Relaxed structures from a DFT study of self-trapped holes (a peroxide at charge +2) in amorphous In-Ga-Zn oxide (In:Ga:Zn = 10:1:1)

They can include metastable forms and reference structures, such as a clean host or a free molecule. Learned potentials proposed many of the starting structures, and made any amorphous part.

A periodic cell (Ga6In60O105Zn6, charge +2), relaxed in r2SCAN:
177
Lattice="13.3636 0 0 0 13.3636 0 0 0 13.3636" pbc="T T T"
In 4.171 12.6 -0.001
O 0.331 1.843 0.051
In 6.404 9.976 0.109
In 4.183 3.262 0.175
In 10.693 3.655 0.22
O 3.467 8.143 0.24
O 0.911 6.126 0.571
In 7.469 3.089 0.666
In 8.28 6.29 0.71
O 1.469 9.862 0.927
O 2.216 13.01 0.855
O 10.96 1.709 1.013
O 4.23 5.439 0.981
O 12.484 4.211 1.087
O 6.747 8.141 1.238
O 4.598 10.656 1.224
Zn 8.282 12.592 1.174
O 2.486 3.048 1.367
O 10.034 9.735 1.42
In 2.67 6.75 1.587
In 12.946 9.385 1.564
O 7.909 1.247 1.713
O 7.407 10.988 1.727
O 4.641 0.173 1.838
O 5.663 2.969 1.771
In 12.889 2.258 2.005
O 10.082 12.766 2.029
O 12.209 7.609 2.171
In 2.653 1.139 2.316
O 9.539 3.741 2.333
O 8.195 4.403 2.262
In 2.918 9.973 2.382
In 8.264 9.124 2.545
Zn 4.992 4.578 2.645
In 13.039 5.749 2.573
O 8.8 7.018 2.676
Zn 5.581 7.796 2.806
O 12.557 10.945 2.847
In 6.133 1.085 2.867
In 9.776 1.323 2.86
O 3.718 8.072 3.036
In 5.627 11.236 2.978
In 10.522 11.037 3.056
O 0.736 1.128 3.258
O 1.609 6.354 3.343
Zn 10.702 7.505 3.356
O 0.357 3.869 3.469
O 5.832 5.991 3.657
O 11.526 2.228 3.756
O 6.469 9.343 3.815
O 3.66 11.357 3.805
O 1.502 9.351 3.852
O 11.397 5.819 3.979
O 6.684 12.621 3.987
O 3.962 3.746 4.079
O 9.869 9.119 4.062
In 7.861 5.877 4.164
O 3.378 1.032 4.331
In 10.579 4.015 4.389
In 2.132 4.601 4.355
In 0.238 10.745 4.587
O 6.054 1.639 4.831
O 9.094 1.168 4.879
In 0.093 2.319 4.934
O 8.586 4.164 4.943
In 2.579 7.911 4.941
Ga 3.044 12.684 4.911
O 10.238 11.576 5.036
Ga 4.422 2.43 5.298
O 1.278 12.307 5.422
O 3.155 5.989 5.706
In 5.22 5.712 5.848
In 7.593 2.606 5.882
O 6.969 6.962 5.87
In 6.297 9.025 5.888
O 12.413 9.816 5.946
Ga 9.632 13.05 5.885
In 6.247 12.796 5.997
O 1.3 3.768 6.126
In 10.284 9.65 6.094
O 5.765 3.727 6.285
O 11.449 3.744 6.279
O 0.945 7.394 6.256
O 4.156 8.817 6.253
O 4.091 12.517 6.423
O 13.353 1.374 6.791
O 8.306 9.128 6.811
Ga 12.886 8.3 6.885
O 8.157 12.598 6.898
O 3.615 2.249 6.97
O 6.079 10.811 6.99
O 11.14 7.628 7.062
In 11.172 1.976 7.272
O 10.825 13.341 7.276
O 9.043 5.436 7.399
In 1.619 5.684 7.356
In 0.674 12.674 7.37
O 6.187 0.943 7.517
O 8.857 2.35 7.532
In 11.183 5.534 7.479
In 3.935 10.576 7.534
In 8.112 7.18 7.849
In 1.604 2.507 7.867
O 5.12 5.734 7.942
O 10.314 10.407 8.13
O 1.859 10.844 8.109
In 8.077 10.843 8.098
In 4.212 0.49 8.165
In 4.711 3.692 8.256
O 13.125 5.23 8.276
O 2.079 0.414 8.499
O 13.087 8.787 8.642
In 7.954 0.782 8.734
O 2.627 4.287 8.736
O 2.433 6.98 8.871
O 6.539 8.017 8.902
In 8.624 3.977 8.959
In 4.564 7.372 9.03
O 11.669 2.244 9.224
O 13.01 12.526 9.159
O 4.137 12.051 9.263
In 10.99 12.121 9.269
In 1.624 8.902 9.39
In 11.18 8.87 9.443
O 3.84 9.329 9.4
O 6.401 3.44 9.538
O 10.629 4.849 9.495
O 8.985 12.443 9.508
O 9.25 8.007 9.648
O 4.108 2.021 9.671
O 0.805 2.527 9.901
O 7.012 10.62 9.883
In 12.6 4.101 10.01
In 2.082 12.006 10.023
O 8.028 5.655 10.119
Zn 13.067 0.876 10.172
O 8.796 2.228 10.231
O 6.698 0.172 10.318
In 2.397 5.557 10.555
In 5.027 10.737 10.647
Ga 10.521 2.011 10.687
In 7.506 8.687 10.654
O 4.508 6.106 10.896
In 9.88 6.263 10.892
O 11.702 7.292 10.85
O 1.048 10.366 10.918
O 11.054 10.46 10.921
In 5.744 1.771 10.984
In 2.512 1.949 11.024
In 6.363 4.931 11.044
O 11.29 0.368 11.112
O 1.363 0.178 11.329
O 1.708 7.734 11.337
In 7.893 12.05 11.306
O 0.441 5.128 11.427
O 11.393 3.301 11.687
O 5.676 8.853 11.776
Zn 12.759 10.753 11.826
O 3.351 11.25 11.867
O 2.766 3.853 11.982
In 13.261 7.113 12.211
O 8.301 9.916 12.223
O 4.111 1.268 12.389
O 6.069 3.274 12.407
In 2.338 9.486 12.447
O 6 11.774 12.39
In 10.245 9.243 12.744
O 6.712 6.043 12.765
In 4.978 7.062 12.832
O 9.582 7.219 12.756
O 8.976 12.937 12.8
O 12.405 9.042 12.935
O 8.848 4.347 13.034
Ga 0.822 0.06 13.131
O 12.748 12.236 13.146
In 10.958 13.291 13.213
In 0.996 3.987 13.272

A periodic cell (Ga6In60O105Zn6, charge +2), relaxed in HSE06:
177
Lattice="13.3636 0 0 0 13.3636 0 0 0 13.3636" pbc="T T T"
O 0.326 1.854 0.052
In 6.413 9.987 0.107
In 4.185 3.244 0.171
In 10.709 3.634 0.222
O 3.465 8.127 0.226
O 0.904 6.121 0.553
In 7.456 3.093 0.698
In 8.295 6.283 0.697
O 2.218 13.024 0.831
O 1.48 9.831 0.945
O 10.966 1.699 1.011
O 4.194 5.432 0.989
O 12.491 4.202 1.087
O 6.74 8.164 1.238
O 4.604 10.662 1.228
Zn 8.3 12.592 1.18
O 2.49 3.022 1.34
O 10.011 9.734 1.426
In 2.657 6.75 1.574
In 12.953 9.373 1.561
O 7.896 1.244 1.721
O 7.404 10.989 1.733
O 4.633 0.218 1.802
O 5.652 2.976 1.773
In 12.891 2.261 2.006
O 10.082 12.771 2.054
O 12.226 7.607 2.174
In 2.657 1.134 2.305
O 8.218 4.345 2.309
O 9.528 3.697 2.378
In 2.927 9.968 2.39
In 8.256 9.117 2.539
Zn 4.953 4.576 2.648
In 13.038 5.741 2.567
O 8.775 7.003 2.658
Zn 5.572 7.789 2.804
In 6.117 1.084 2.865
In 9.778 1.329 2.858
O 12.548 10.901 2.864
O 3.705 8.069 3.027
In 5.634 11.214 2.979
In 10.52 11.034 3.054
O 0.745 1.137 3.241
O 1.602 6.345 3.323
Zn 10.697 7.499 3.333
O 0.367 3.867 3.475
O 5.825 5.983 3.661
O 11.537 2.232 3.76
O 6.47 9.34 3.814
O 3.664 11.369 3.777
O 11.389 5.8 3.933
O 1.53 9.369 3.881
O 6.613 12.632 4.001
O 3.928 3.748 4.091
In 7.842 5.864 4.143
O 9.855 9.112 4.055
O 3.384 1.017 4.324
In 10.586 4.013 4.394
In 2.118 4.622 4.373
In 0.235 10.727 4.594
O 6.065 1.687 4.809
O 9.091 1.174 4.862
In 0.116 2.308 4.914
In 2.586 7.921 4.949
Ga 3.047 12.671 4.907
O 8.609 4.213 4.982
O 10.225 11.571 5.03
Ga 4.42 2.432 5.292
O 1.281 12.279 5.43
O 3.155 6.007 5.7
In 7.6 2.637 5.857
In 5.215 5.716 5.856
O 6.953 6.971 5.861
In 6.288 9.028 5.876
O 12.406 9.797 5.937
Ga 9.618 13.055 5.867
In 6.236 12.777 6.011
O 1.299 3.775 6.129
In 10.283 9.653 6.082
O 4.155 8.849 6.228
O 5.763 3.74 6.292
O 11.406 3.76 6.298
O 0.964 7.406 6.279
O 4.081 12.495 6.426
O 0.002 1.38 6.767
O 8.302 9.135 6.806
Ga 12.885 8.292 6.89
O 8.151 12.583 6.878
O 3.623 2.249 6.968
O 11.15 7.609 7.046
O 6.077 10.796 6.988
O 10.792 0.013 7.26
In 11.184 1.988 7.267
In 1.624 5.697 7.374
In 0.699 12.677 7.37
O 6.17 0.895 7.526
O 8.809 2.368 7.527
O 9.034 5.463 7.46
In 11.176 5.535 7.5
In 3.935 10.567 7.543
In 8.115 7.213 7.828
In 1.614 2.513 7.851
O 5.073 5.742 7.935
O 10.308 10.402 8.119
O 1.874 10.846 8.138
In 8.075 10.852 8.086
In 4.202 0.481 8.158
In 4.713 3.697 8.254
O 13.128 5.236 8.273
O 2.082 0.415 8.492
O 13.087 8.783 8.646
In 7.952 0.793 8.726
O 2.632 4.288 8.731
O 2.435 6.976 8.907
O 6.555 7.965 8.945
In 8.619 3.99 8.972
In 4.573 7.357 9.068
O 12.976 12.543 9.111
O 11.683 2.268 9.208
In 10.974 12.122 9.236
O 4.144 12.048 9.274
In 1.619 8.902 9.408
O 3.855 9.317 9.396
O 10.649 4.86 9.504
In 11.185 8.884 9.451
O 8.978 12.447 9.489
O 6.373 3.462 9.561
O 9.26 8.007 9.643
O 4.106 2.01 9.657
O 0.817 2.529 9.878
O 7.017 10.621 9.873
In 12.617 4.11 10.002
In 2.108 12 10.034
Zn 13.07 0.876 10.144
O 8.817 2.243 10.201
O 8.055 5.606 10.209
O 6.74 0.21 10.341
In 2.411 5.533 10.553
In 7.527 8.705 10.649
In 5.035 10.721 10.647
Ga 10.535 2.038 10.667
O 4.517 6.096 10.919
In 9.899 6.282 10.877
O 11.706 7.312 10.87
O 1.061 10.383 10.925
O 11.062 10.464 10.906
In 5.728 1.776 10.974
In 2.515 1.95 11.004
O 11.289 0.397 11.101
In 6.372 4.916 11.092
O 1.372 0.182 11.311
O 1.696 7.767 11.348
In 7.895 12.06 11.296
O 0.463 5.131 11.415
O 11.39 3.323 11.682
O 5.707 8.841 11.785
Zn 12.757 10.758 11.825
O 3.37 11.23 11.872
O 2.765 3.836 11.977
In 13.273 7.114 12.201
O 8.312 9.922 12.211
O 4.107 1.264 12.363
O 6.077 3.243 12.421
O 6.001 11.765 12.375
In 2.338 9.491 12.461
O 9.559 7.232 12.737
In 4.988 7.064 12.843
In 10.238 9.245 12.756
O 9.001 12.889 12.798
O 6.673 5.977 12.853
O 12.39 9.053 12.945
Ga 0.824 0.079 13.115
O 8.863 4.337 13.109
O 12.745 12.266 13.127
In 10.962 13.309 13.186
In 1.006 3.984 13.271
In 4.171 12.602 13.357

A periodic cell (Ga6In60O105Zn6, charge +1, net moment 1 μB), relaxed in HSE06:
177
Lattice="13.3636 0 0 0 13.3636 0 0 0 13.3636" pbc="T T T"
O 0.42 1.877 0.02
In 6.365 10.002 0.128
In 4.25 3.297 0.18
O 3.419 8.128 0.242
In 10.631 3.621 0.342
O 0.93 6.106 0.553
In 8.149 6.502 0.615
O 2.25 13.056 0.814
O 11.089 1.605 0.927
O 4.324 5.496 0.934
O 1.462 9.906 0.929
In 7.602 3.206 1.076
O 12.497 4.18 1.078
O 4.58 10.646 1.245
Zn 8.297 12.575 1.181
O 6.738 8.177 1.265
O 2.564 3.078 1.362
O 10.035 9.75 1.45
In 2.695 6.718 1.58
In 12.959 9.385 1.578
O 7.856 1.137 1.743
O 5.657 2.898 1.849
O 7.378 10.985 1.756
O 4.642 0.131 1.858
In 12.91 2.222 1.97
O 7.182 5.126 2.014
O 10.087 12.735 2.054
In 2.701 1.165 2.29
O 9.526 3.337 2.264
O 12.304 7.627 2.269
In 2.887 9.993 2.393
In 13.054 5.711 2.563
In 8.271 9.167 2.576
Zn 5.135 4.604 2.652
O 8.829 7.085 2.68
In 9.821 1.287 2.822
Zn 5.534 7.86 2.8
In 6.124 1.018 2.912
O 12.569 10.929 2.874
O 3.671 8.103 3.019
In 5.595 11.231 2.988
In 10.545 11.042 3.097
O 0.798 1.13 3.21
O 1.638 6.32 3.317
Zn 10.708 7.488 3.33
O 0.421 3.85 3.435
O 11.61 2.165 3.764
O 11.347 5.721 3.839
O 5.678 6.105 3.768
O 6.465 9.354 3.838
O 3.629 11.374 3.8
O 1.502 9.368 3.882
O 4.027 3.791 4.099
In 7.766 5.992 4.092
O 9.889 9.141 4.086
O 6.605 12.583 4.063
In 10.486 3.933 4.205
O 3.411 1.046 4.327
In 2.169 4.58 4.337
In 0.238 10.744 4.614
O 8.48 4.219 4.728
O 9.119 1.182 4.867
O 6.087 1.657 4.852
In 0.119 2.298 4.882
In 2.565 7.907 4.933
Ga 3.043 12.706 4.913
O 10.245 11.594 5.072
Ga 4.456 2.445 5.307
O 1.272 12.318 5.43
O 3.118 5.994 5.713
In 7.631 2.678 5.811
In 5.188 5.709 5.884
O 6.932 6.985 5.894
In 6.274 9.028 5.896
Ga 9.6 13.071 5.896
O 12.414 9.854 5.985
O 1.314 3.74 6.088
In 10.279 9.665 6.113
In 6.23 12.759 6.062
O 11.281 3.754 6.188
O 4.133 8.842 6.225
O 5.783 3.741 6.317
O 0.948 7.432 6.277
O 4.065 12.502 6.438
O 13.342 1.394 6.766
Ga 12.872 8.316 6.896
O 8.293 9.128 6.85
O 8.148 12.547 6.909
O 3.636 2.254 6.978
O 11.144 7.608 6.97
O 6.051 10.774 7.036
In 11.191 2.02 7.249
O 10.758 0.047 7.308
In 1.611 5.693 7.339
O 9.003 5.461 7.379
In 11.159 5.527 7.389
In 0.683 12.688 7.374
O 8.786 2.364 7.502
In 3.898 10.568 7.531
O 6.158 0.859 7.579
In 1.603 2.519 7.844
O 5.024 5.734 7.944
In 8.118 7.207 7.886
O 1.84 10.867 8.128
In 4.194 0.491 8.191
O 13.114 5.187 8.182
O 10.31 10.399 8.158
In 8.057 10.818 8.152
In 4.711 3.685 8.276
O 2.071 0.434 8.484
In 7.937 0.792 8.75
O 2.616 4.278 8.714
O 13.048 8.781 8.662
In 8.665 3.976 8.916
O 2.384 6.963 8.9
O 6.534 7.872 9.039
In 4.522 7.361 9.051
O 12.961 12.561 9.119
O 11.667 2.308 9.213
In 10.953 12.16 9.228
O 4.126 12.042 9.269
O 10.674 4.898 9.415
In 1.587 8.895 9.414
O 3.808 9.316 9.363
In 11.153 8.888 9.502
O 8.95 12.432 9.511
O 6.365 3.487 9.579
O 4.126 2.013 9.698
O 9.233 7.996 9.696
O 0.811 2.55 9.889
O 7.019 10.547 9.936
In 12.595 4.147 9.974
In 2.096 12.005 10.031
Zn 13.072 0.903 10.136
O 8.818 2.24 10.171
O 8.148 5.525 10.173
O 6.743 0.26 10.408
In 2.386 5.504 10.529
In 5.019 10.736 10.643
Ga 10.527 2.08 10.692
O 11.745 7.283 10.841
In 7.428 8.532 10.81
O 4.462 6.08 10.889
In 9.938 6.256 10.899
O 1.054 10.386 10.915
In 5.786 1.877 11.043
In 2.529 1.973 11.028
O 11.034 10.456 10.969
O 11.288 0.43 11.082
In 6.417 4.98 11.07
O 1.395 0.2 11.294
In 7.857 12.034 11.306
O 0.446 5.134 11.398
O 1.696 7.789 11.357
O 11.228 3.443 11.717
O 5.515 8.977 11.806
Zn 12.763 10.727 11.838
O 3.347 11.277 11.868
O 2.764 3.858 11.987
In 13.28 7.117 12.212
O 6.851 6.637 12.293
O 8.238 9.827 12.284
O 4.157 1.325 12.405
O 5.99 11.8 12.405
O 6.116 3.418 12.482
In 2.346 9.521 12.464
In 4.907 7.097 12.744
O 9.666 7.234 12.766
In 10.222 9.268 12.777
O 9.043 12.746 12.796
O 12.398 9.032 12.966
Ga 0.854 0.084 13.095
O 12.79 12.259 13.097
In 10.98 13.248 13.145
In 1.015 3.989 13.274
O 8.778 4.503 13.284
In 4.192 12.636 13.35
